Relaxed structures: CuPSe

Films of CuPSe with (001) faces were cut to different thicknesses. Each has the bulk's composition, and bare surfaces. Indices refer to the conventional cell of the ordered crystal (Pnma). The in-plane lattice was held at the bulk's, and all atoms relaxed.

The (001) surface of CuPSe (Pnma), 5.4 Å film, relaxed in r2SCAN:
12
Lattice="11.5052 0 0 0 3.7351 0 0 0 17.2222" pbc="T T F"
P 0.32 0.934 6.547
Se 4.051 0.934 6.648
Cu 7.894 0.934 7.33
Se 10.09 0.934 7.835
P 5.826 0.934 7.924
Cu 2.072 0.934 7.959
P 5.679 2.801 9.299
Cu 9.433 2.801 9.264
Se 1.415 2.801 9.387
Cu 3.611 2.801 9.892
Se 7.454 2.801 10.574
P 11.185 2.801 10.675

The (001) surface of CuPSe (Pnma), 5.4 Å film, relaxed in PBEsol:
12
Lattice="11.4246 0 0 0 3.726 0 0 0 17.2222" pbc="T T F"
P 0.424 0.932 6.589
Se 4.023 0.932 6.672
Cu 7.888 0.932 7.417
Se 10.086 0.932 7.84
P 5.81 0.932 7.953
Cu 2.14 0.932 8.066
Cu 9.284 2.795 9.156
P 5.614 2.795 9.269
Se 1.339 2.795 9.382
Cu 3.536 2.795 9.805
Se 7.402 2.795 10.55
P 11.001 2.795 10.633

The (001) surface of CuPSe (Pnma), 8.0 Å film, relaxed in r2SCAN:
18
Lattice="11.5052 0 0 0 3.7351 0 0 0 19.8978" pbc="T T F"
P 0.191 0.934 6.411
Se 3.883 0.934 6.665
Cu 7.715 0.934 7.193
Se 9.923 0.934 7.725
Cu 1.841 0.934 7.896
P 5.678 0.934 7.898
Cu 9.55 2.801 9.208
P 5.531 2.801 9.308
Se 1.753 2.801 9.45
Se 7.506 2.801 10.448
P 11.283 2.801 10.59
Cu 3.797 2.801 10.689
Cu 7.593 0.934 12.001
P 11.431 0.934 11.999
Se 4.17 0.934 12.172
Cu 1.963 0.934 12.705
Se 9.635 0.934 13.233
P 5.943 0.934 13.487

The (001) surface of CuPSe (Pnma), 8.0 Å film, relaxed in PBEsol:
18
Lattice="11.4246 0 0 0 3.726 0 0 0 19.8978" pbc="T T F"
P 0.244 0.932 6.355
Se 3.93 0.932 6.704
Cu 7.732 0.932 7.567
Se 9.981 0.932 7.768
Cu 1.88 0.932 7.857
P 5.632 0.932 8.09
Cu 9.288 2.795 9.104
Se 1.684 2.795 9.364
P 5.371 2.795 9.435
Se 7.396 2.795 10.534
P 11.084 2.795 10.463
Cu 3.576 2.795 10.794
P 11.344 0.932 11.808
Cu 7.592 0.932 12.041
Se 4.269 0.932 12.13
Cu 2.02 0.932 12.331
Se 9.643 0.932 13.194
P 5.956 0.932 13.543

The (001) surface of CuPSe (Pnma), 10.7 Å film, relaxed in r2SCAN:
24
Lattice="11.5052 0 0 0 3.7351 0 0 0 22.5734" pbc="T T F"
P 0.349 0.934 6.359
Se 4.01 0.934 6.667
Cu 7.844 0.934 7.22
Se 10.076 0.934 7.666
Cu 1.954 0.934 7.889
P 5.797 0.934 7.906
Cu 9.723 2.801 9.143
P 5.634 2.801 9.319
Se 1.882 2.801 9.443
Se 7.674 2.801 10.362
P 11.414 2.801 10.589
Cu 3.932 2.801 10.694
Cu 7.573 0.934 11.879
P 0.091 0.934 11.984
Se 3.831 0.934 12.212
Se 9.624 0.934 13.131
P 5.872 0.934 13.254
Cu 1.782 0.934 13.43
P 5.708 2.801 14.668
Cu 9.552 2.801 14.684
Se 1.429 2.801 14.908
Cu 3.661 2.801 15.353
Se 7.495 2.801 15.907
P 11.156 2.801 16.214

The (001) surface of CuPSe (Pnma), 10.7 Å film, relaxed in PBEsol:
24
Lattice="11.4246 0 0 0 3.726 0 0 0 22.5734" pbc="T T F"
P 0.527 0.932 6.397
Se 4.103 0.932 6.727
Cu 7.968 0.932 7.492
Se 10.217 0.932 7.749
Cu 2.103 0.932 7.966
P 5.875 0.932 8.038
Cu 9.624 2.795 9.11
P 5.612 2.795 9.347
Se 1.884 2.795 9.449
Se 7.655 2.795 10.406
P 11.318 2.795 10.6
Cu 3.901 2.795 10.699
Cu 7.524 0.932 11.875
P 0.106 0.932 11.974
Se 3.769 0.932 12.168
Se 9.541 0.932 13.125
P 5.813 0.932 13.226
Cu 1.801 0.932 13.464
P 5.55 2.795 14.535
Cu 9.322 2.795 14.608
Se 1.208 2.795 14.824
Cu 3.457 2.795 15.081
Se 7.321 2.795 15.846
P 10.897 2.795 16.176
